Relaxed surfaces of Mn3Bi (Cmcm)

Miller indices refer to the conventional cell with roughly a = 4.2 Å, b = 17.1 Å, c = 4.2 Å. A slab's termination, or an adsorbate's site, needn't be the most stable one. Unless it was free, the lattice is the bulk crystal's, which may come from another functional.

A (010) slab (2 Bi and 6 Mn atoms), relaxed in r2SCAN:
8
Lattice="4.2314 0 0 0 4.2385 0 0 0 20.3381" pbc="T T F"
Bi 0 1.06 7.136
Mn 2.116 3.179 7.622
Mn 2.116 1.06 9.303
Mn 0 3.179 9.357
Mn 0 1.06 10.981
Mn 2.116 3.179 11.035
Mn 2.116 1.06 12.716
Bi 0 3.179 13.202

A (010) slab with H added as an adsorbate (8 Bi, 1 H and 24 Mn atoms, net moment 0.1 μB), relaxed in r2SCAN with the first 16 atoms held:
33
Lattice="0 8.477 0 -8.4628 -4.2385 0 0 0 20.3381" pbc="T T F"
Bi -4.231 1.06 5.886
Bi 0 1.06 5.886
Bi -4.231 5.298 5.886
Bi 0 5.298 5.886
Mn -6.347 -1.06 6.372
Mn -2.116 -1.06 6.372
Mn -6.347 3.179 6.372
Mn -2.116 3.179 6.372
Mn -6.347 -3.179 8.053
Mn -4.231 -1.06 8.107
Mn -6.347 1.06 8.053
Mn -2.116 1.06 8.053
Mn -4.231 3.179 8.107
Mn 0 3.179 8.107
Mn -2.116 5.298 8.053
Mn 0 7.417 8.107
Mn -0.009 1.06 9.726
Mn -4.222 5.298 9.726
Mn -2.116 -1.06 9.778
Mn -6.347 -1.015 9.811
Mn -8.418 1.06 9.758
Mn -4.276 1.06 9.758
Mn -6.347 3.135 9.811
Mn -2.116 3.179 9.778
Mn -6.347 -3.179 11.438
Mn -2.13 1.06 11.467
Mn -2.103 5.298 11.466
Mn -6.348 1.06 11.752
Bi -4.22 -1.07 11.932
Bi -4.22 3.189 11.932
Bi -0.012 3.168 11.933
Bi -0.012 7.428 11.933
H -6.358 1.059 13.404

A (010) slab with S added as an adsorbate (8 Bi, 24 Mn and 1 S atoms, net moment 0.4 μB), relaxed in r2SCAN with the first 16 atoms held:
33
Lattice="0 8.477 0 -8.4628 -4.2385 0 0 0 20.3381" pbc="T T F"
Bi -4.231 1.06 5.886
Bi 0 1.06 5.886
Bi -4.231 5.298 5.886
Bi 0 5.298 5.886
Mn -6.347 -1.06 6.372
Mn -2.116 -1.06 6.372
Mn -6.347 3.179 6.372
Mn -2.116 3.179 6.372
Mn -6.347 -3.179 8.053
Mn -4.231 -1.06 8.107
Mn -6.347 1.06 8.053
Mn -2.116 1.06 8.053
Mn -4.231 3.179 8.107
Mn 0 3.179 8.107
Mn -2.116 5.298 8.053
Mn 0 7.417 8.107
Mn -4.201 1.06 9.725
Mn -0.03 5.298 9.726
Mn -8.416 -3.179 9.753
Mn -6.347 -1.111 9.831
Mn -2.116 -1.06 9.764
Mn -6.347 3.231 9.831
Mn -2.116 3.179 9.764
Mn -4.279 5.298 9.753
Mn -6.347 1.06 11.418
Mn -2.094 1.06 11.439
Mn -2.137 5.298 11.44
Mn -6.347 -3.179 11.62
Bi -4.205 -1.046 11.941
Bi -4.205 3.166 11.941
Bi -0.026 3.193 11.941
Bi -0.026 7.404 11.941
S -6.343 5.294 13.749

A (010) slab (8 Bi and 24 Mn atoms), relaxed in r2SCAN with the first 16 atoms held:
32
Lattice="0 8.477 0 -8.4628 -4.2385 0 0 0 20.3381" pbc="T T F"
Bi -4.231 1.06 5.886
Bi 0 1.06 5.886
Bi -4.231 5.298 5.886
Bi 0 5.298 5.886
Mn -6.347 -1.06 6.372
Mn -2.116 -1.06 6.372
Mn -6.347 3.179 6.372
Mn -2.116 3.179 6.372
Mn -6.347 -3.179 8.053
Mn -4.231 -1.06 8.107
Mn -6.347 1.06 8.053
Mn -2.116 1.06 8.053
Mn -4.231 3.179 8.107
Mn 0 3.179 8.107
Mn -2.116 5.298 8.053
Mn 0 7.417 8.107
Mn -8.462 -3.179 9.727
Mn -4.231 1.06 9.724
Mn -4.233 5.298 9.727
Mn 0 5.298 9.724
Mn -6.347 -1.062 9.78
Mn -2.116 -1.06 9.779
Mn -6.347 3.182 9.78
Mn -2.116 3.179 9.779
Mn -6.347 -3.179 11.474
Mn -6.347 1.06 11.455
Mn -2.118 1.06 11.459
Mn -2.113 5.298 11.46
Bi -4.232 -1.061 11.942
Bi -4.232 3.18 11.942
Bi 0 3.178 11.942
Bi 0 7.419 11.942
